Relaxed structures: amorphous Fe54Co34Zr12

A learned potential made each cell by melting and quenching, and DFT then relaxed it at 0 K.

A cell of the glass, with its volume free (34 Co, 54 Fe and 12 Zr atoms), relaxed in r2SCAN:
100
Lattice="10.8634 0 0 0 10.8634 0 0 0 10.8634" pbc="T T T"
Fe 2.889 3.047 0.043
Fe 5.239 2.211 0.127
Zr 2.104 0.311 0.336
Co 7.395 7.242 0.331
Co 4.875 10.671 0.443
Fe 7.27 0.89 0.641
Fe 10.313 4.656 0.687
Fe 2.814 8.706 0.768
Fe 0.641 2.592 0.861
Fe 10.849 9.042 0.873
Fe 9.085 2.339 0.986
Co 1.919 4.857 1.119
Fe 3.357 6.566 1.181
Fe 9.584 7.027 1.353
Fe 8.232 9.5 1.362
Co 4.334 3.941 1.748
Co 10.369 0.363 1.787
Co 5.671 8.839 1.971
Zr 5.779 5.991 2.108
Fe 3.85 1.632 2.184
Fe 8.627 5.058 2.319
Fe 1.099 7.047 2.366
Fe 5.988 0.404 2.558
Co 3.547 10.234 2.572
Fe 7.751 7.517 2.78
Fe 1.232 9.458 2.773
Fe 1.499 1.047 2.93
Co 0.274 4.764 2.88
Fe 8.495 0.63 3.129
Fe 10.148 2.636 3.073
Zr 7.14 3.035 3.1
Fe 2.244 3.327 3.067
Co 3.61 7.973 3.221
Fe 9.667 9.066 3.2
Fe 3.057 5.545 3.392
Fe 7.166 9.609 3.918
Co 4.783 2.543 4.03
Fe 9.889 6.593 3.98
Co 10.596 0.301 4.187
Co 7.428 5.676 4.304
Co 5.768 7.684 4.264
Fe 5.205 4.785 4.591
Fe 1.7 7.533 4.621
Fe 4.74 10.703 4.554
Co 2.843 1.398 4.777
Co 9.499 4.336 4.773
Fe 2.248 9.961 4.751
Co 6.827 1.035 4.893
Co 0.694 2.642 4.929
Co 1.162 5.272 4.938
Co 8.263 7.858 5.176
Fe 10.671 8.907 5.313
Fe 9.126 2.043 5.363
Fe 2.921 3.886 5.592
Co 3.602 6.321 5.625
Fe 4.152 8.572 5.707
Co 8.85 10.403 5.747
Co 6.904 3.735 5.967
Co 0.685 0.184 6.205
Co 6.239 6.652 6.29
Fe 10.637 6.708 6.297
Fe 8.467 5.585 6.477
Zr 4.869 1.966 6.555
Zr 6.362 9.601 6.707
Fe 3.35 10.742 6.796
Fe 1.999 1.939 6.951
Fe 7.535 1.385 7.118
Fe 4.764 4.741 7.078
Zr 1.927 8.437 7.114
Zr 0.121 4.018 7.193
Fe 8.72 7.942 7.436
Fe 2.312 5.706 7.549
Co 10.029 1.398 7.63
Co 8.393 3.556 7.843
Fe 10.409 9.592 7.781
Fe 4.517 7.079 7.883
Co 3.031 3.561 8.236
Fe 6.738 5.361 8.295
Co 1.543 0.066 8.44
Co 8.196 10.261 8.377
Co 0.344 7.026 8.512
Co 6.039 3.094 8.616
Fe 6.762 7.674 8.918
Fe 5.939 0.683 8.978
Fe 3.608 1.438 9.077
Zr 4.057 9.509 9.088
Fe 1.235 2.246 9.261
Zr 9.258 5.847 9.334
Co 7.944 1.778 9.455
Fe 2.702 7.096 9.568
Fe 9.923 3.145 9.664
Co 1.197 4.68 9.715
Fe 1.138 9.013 9.687
Zr 4.392 5.073 9.894
Fe 9.287 8.433 9.911
Zr 10.017 0.262 10.095
Fe 6.822 9.645 10.275
Co 5.056 7.735 10.69
Zr 7.325 4.082 10.823
Fe 0.726 6.847 10.853

A cell of the glass, with its volume free (34 Co, 54 Fe and 12 Zr atoms), relaxed in r2SCAN:
100
Lattice="10.8919 0 0 0 10.8919 0 0 0 10.8919" pbc="T T T"
Fe 10.366 2.35 0.164
Co 0.34 6.799 0.181
Fe 2.243 8.982 0.211
Co 6.086 1.788 0.382
Fe 3.04 4.298 0.445
Co 9.13 4.433 0.461
Zr 5.479 10.304 0.529
Co 0.554 4.501 0.565
Fe 8.329 9.789 0.558
Fe 2.658 6.646 0.786
Fe 8.272 1.365 0.949
Fe 7.055 3.79 1.21
Fe 6.643 7.909 1.246
Fe 5.035 5.838 1.288
Fe 2.756 10.694 1.716
Zr 1.913 2.417 1.834
Co 4.785 3.346 1.759
Co 7.621 5.912 1.79
Co 9.514 8.302 2.046
Zr 10.747 10.859 1.959
Fe 10.012 5.925 2.129
Fe 1.022 8.079 2.126
Fe 4.046 8.419 2.149
Fe 4.648 1.204 2.35
Fe 1.358 5.189 2.634
Zr 9.486 3.078 2.809
Co 8.192 10.89 2.911
Co 6.801 2.215 2.999
Co 3.66 4.756 3.076
Fe 5.631 6.783 3.437
Fe 6.358 9.196 3.39
Fe 6.274 4.463 3.567
Fe 2.897 6.841 3.554
Co 4.312 10.307 3.756
Co 2.408 0.987 3.899
Co 1.046 3.185 4.022
Zr 8.29 6.844 4.025
Fe 4.162 2.701 4.24
Zr 1.975 9.468 4.321
Co 10.877 1.048 4.44
Co 10.324 4.796 4.442
Fe 10.005 9.57 4.407
Co 6.138 0.651 4.459
Zr 0.345 7.03 4.582
Fe 4.344 8.145 4.88
Fe 8.44 1.399 4.983
Co 8.191 3.79 5.112
Co 7.828 9.809 5.141
Fe 2.083 4.826 5.26
Fe 4.5 5.518 5.359
Co 6.651 7.779 5.643
Fe 6.205 2.77 5.839
Co 1.924 2.222 5.883
Fe 3.933 0.795 6.025
Fe 6.796 5.501 6.001
Fe 5.423 9.824 6.004
Fe 10.383 2.945 6.077
Co 2.604 7.333 6.14
Fe 1.273 0.115 6.386
Fe 9.28 5.589 6.449
Fe 9.215 8.057 6.385
Fe 3.829 3.302 6.601
Fe 6.888 0.519 6.814
Fe 0.677 8.641 6.821
Co 0.706 5.936 7.029
Zr 9.598 10.725 7.022
Fe 3.106 9.541 7.19
Fe 3.055 5.544 7.494
Co 7.317 9.173 7.481
Fe 8.484 2.141 7.561
Co 1.462 3.664 7.569
Zr 5.107 7.425 7.694
Co 7.504 4.161 7.834
Co 5.323 4.661 7.829
Co 8.109 6.89 8.075
Fe 2.529 1.307 8.229
Co 0.13 1.73 8.351
Zr 5.442 1.81 8.504
Co 5.272 9.984 8.475
Fe 10.56 7.268 8.683
Co 0.901 10.023 8.73
Fe 3.414 3.598 8.949
Zr 9.997 4.477 8.896
Fe 2.248 7.66 8.944
Co 9.129 9.05 9.011
Co 7.459 0.157 9.36
Co 1.652 5.395 9.451
Co 3.328 10.388 9.562
Fe 4.059 5.849 9.748
Fe 6.924 8.55 9.721
Fe 9.729 0.39 9.894
Fe 7.892 2.812 9.874
Fe 1.435 2.944 9.934
Zr 6.89 5.759 10.035
Fe 5.288 3.772 10.354
Fe 1.325 0.588 10.532
Fe 4.579 8.004 10.494
Fe 3.624 1.7 10.721
Fe 10.73 9.071 10.715
Fe 8.927 7.278 10.774

A cell of the glass, with its volume free (34 Co, 54 Fe and 12 Zr atoms), relaxed in r2SCAN:
100
Lattice="10.8866 0 0 0 10.8866 0 0 0 10.8866" pbc="T T T"
Fe 1.918 7.467 0.043
Co 7.875 7.606 0.18
Fe 5.828 9.007 0.24
Fe 7.009 5.398 0.259
Fe 1.157 2.883 0.406
Fe 6.231 2.862 0.465
Co 0.419 9.203 0.823
Co 9.976 1.949 0.887
Fe 2.404 4.884 0.874
Zr 3.752 2.095 1.06
Fe 10.837 6.418 1.057
Zr 3.156 9.818 1.21
Co 5.624 0.24 1.319
Co 7.775 1.02 1.283
Zr 4.366 6.703 1.327
Co 1.31 0.818 1.478
Fe 8.226 3.28 1.6
Fe 8.752 5.62 1.891
Co 7.372 9.682 2.033
Fe 9.885 10.82 2.003
Fe 10.75 4.017 2.117
Co 6.876 7.196 2.23
Fe 6.464 4.823 2.407
Fe 1.559 7.731 2.474
Zr 9.455 8.23 2.647
Fe 4.166 4.241 2.736
Co 5.179 8.792 2.736
Co 6.321 2.28 2.841
Co 2.101 2.999 2.96
Fe 1.793 5.423 3.092
Co 0.897 10.001 3.09
Co 10.845 1.661 3.417
Co 2.632 0.724 3.497
Fe 8.238 0.626 3.626
Fe 5.484 0.035 3.708
Fe 10.335 5.93 3.704
Fe 8.771 3.623 3.931
Co 3.019 9.337 3.914
Co 4.288 2.209 4.24
Fe 5.486 6.485 4.237
Co 7.244 8.615 4.185
Fe 3.153 7.053 4.359
Fe 6.047 3.962 4.5
Fe 7.857 5.987 4.466
Fe 0.5 3.775 4.559
Fe 0.666 8.168 4.703
Fe 9.974 10.146 4.658
Fe 5.008 8.787 5.1
Fe 6.805 1.704 5.191
Co 1.852 2.015 5.346
Zr 3.353 4.398 5.361
Co 1.366 10.665 5.402
Co 1.035 6.038 5.494
Fe 9.196 7.716 5.601
Co 3.976 0.182 5.651
Co 9.792 4.911 5.818
Zr 9.808 1.839 5.982
Co 7.71 3.706 6.188
Fe 2.601 8.671 6.196
Zr 7.578 10.164 6.322
Co 6.709 7.67 6.436
Fe 5.99 5.383 6.483
Fe 5.36 2.875 6.697
Co 4.115 6.863 6.71
Co 0.866 3.697 7.04
Co 8.203 5.94 7.21
Fe 3.074 2.184 7.317
Zr 10.827 9.367 7.302
Fe 4.753 9.092 7.432
Fe 2.233 5.579 7.477
Fe 10.557 6.603 7.463
Co 5.24 0.607 7.591
Fe 0.988 0.992 7.654
Fe 7.396 1.622 7.684
Co 2.828 10.448 7.743
Fe 9.453 4.053 8.031
Fe 4.379 4.547 8.066
Co 8.516 8.145 8.242
Fe 9.429 0.497 8.332
Co 1.923 7.71 8.351
Fe 6.595 9.568 8.842
Zr 6.97 3.9 8.918
Zr 6.041 6.873 9
Fe 0.046 2.567 9.143
Fe 4.702 2.318 9.227
Fe 2.683 3.622 9.49
Zr 0.653 5.287 9.609
Fe 3.376 6.078 9.576
Fe 8.893 6.123 9.588
Fe 1.726 9.71 9.645
Fe 3.876 8.444 9.654
Fe 4.358 10.775 9.736
Fe 2.294 1.223 9.759
Fe 10.572 7.98 9.784
Co 8.651 1.984 9.893
Fe 6.563 0.869 9.968
Fe 0.089 0.382 10.331
Zr 8.67 9.969 10.504
Co 9.528 4.162 10.741
Co 4.76 4.509 10.657

A cell of the glass, with its volume free (34 Co, 54 Fe and 12 Zr atoms), relaxed in r2SCAN:
100
Lattice="10.8854 0 0 0 10.8854 0 0 0 10.8854" pbc="T T T"
Co 2.779 8.312 0
Fe 3.69 0.185 0.07
Fe 8.017 1.838 0.097
Fe 1.143 3.799 0.096
Co 6.567 7.918 0.123
Co 10.36 7.539 0.249
Fe 5.622 1.837 0.298
Fe 6.411 10.369 0.482
Fe 10.37 1.351 0.62
Co 3.429 2.684 0.621
Fe 9.609 3.751 0.799
Fe 8.464 6.025 1.07
Zr 3.193 5.289 1.437
Fe 1.696 1.511 1.476
Fe 7.128 3.895 1.508
Fe 0.121 5.525 1.51
Fe 8.315 8.422 1.491
Co 5.765 5.964 1.643
Fe 8.519 0.007 1.749
Co 10.474 9.538 1.694
Zr 4.572 8.513 1.773
Zr 1.466 7.71 2.144
Fe 1.976 10.199 2.06
Co 6.698 1.359 2.344
Fe 4.992 3.346 2.376
Fe 8.794 2.356 2.535
Fe 0.299 3.242 2.738
Zr 4.256 0.639 2.804
Co 2.704 3.051 3.019
Fe 6.655 9.882 2.972
Co 10.377 0.616 3.06
Fe 9.799 7.076 3.101
Co 8.873 4.702 3.161
Fe 6.806 7.404 3.247
Fe 1.779 5.299 3.56
Co 9.012 9.25 3.689
Co 6.538 5.066 3.772
Fe 3.778 6.868 3.873
Co 0.416 9.47 3.99
Fe 2.821 9.265 4.098
Fe 8.217 0.565 4.249
Fe 6.582 2.686 4.242
Co 4.223 4.526 4.354
Zr 1.523 1.102 4.467
Co 5.094 8.986 4.548
Fe 9.701 2.537 4.73
Co 1.391 7.435 4.859
Co 6.032 0.35 4.992
Co 4.142 2.272 5.01
Fe 8.29 6.718 5.052
Zr 10.682 5.18 5.177
Co 7.373 9.019 5.245
Co 1.933 3.513 5.29
Fe 8.108 4.391 5.625
Fe 10.126 8.117 5.665
Fe 3.842 10.808 5.737
Fe 2.655 5.729 5.834
Zr 5.66 6.471 5.948
Fe 9.873 10.864 5.875
Fe 7.867 1.996 6.331
Fe 5.979 3.738 6.323
Fe 3.528 8.067 6.265
Zr 1.459 9.704 6.59
Co 10.814 2.227 6.703
Co 7.429 10.614 6.939
Co 5.268 1.425 7.02
Fe 2.538 1.708 6.993
Fe 3.772 3.862 6.951
Co 7.825 7.928 7.182
Fe 5.386 9.421 7.152
Co 1.116 6.986 7.285
Co 9.667 6.176 7.433
Co 9.227 3.685 7.624
Co 7.462 5.471 7.793
Zr 1.222 4.272 7.967
Fe 3.401 6.159 8.043
Fe 0.642 0.752 8.228
Zr 10.167 8.61 8.399
Fe 5.339 4.784 8.528
Fe 3.434 10.854 8.452
Zr 8.914 0.819 8.648
Fe 6.749 2.756 8.574
Fe 5.805 7.363 8.564
Fe 2.903 8.391 8.57
Fe 7.287 9.284 9.032
Fe 5.928 0.447 9.132
Fe 4.195 2.327 9.057
Fe 10.394 2.766 9.52
Fe 8.402 7.125 9.592
Co 3.161 4.414 9.684
Co 1.963 1.869 9.759
Co 8.212 4.083 9.848
Fe 10.195 5.407 9.759
Co 4.796 9.241 9.804
Fe 1.517 6.479 10.047
Co 6.681 5.708 10.266
Fe 4.36 6.614 10.331
Zr 1.065 10.133 10.399
Fe 9.007 9.792 10.587
Co 5.212 4.098 10.852
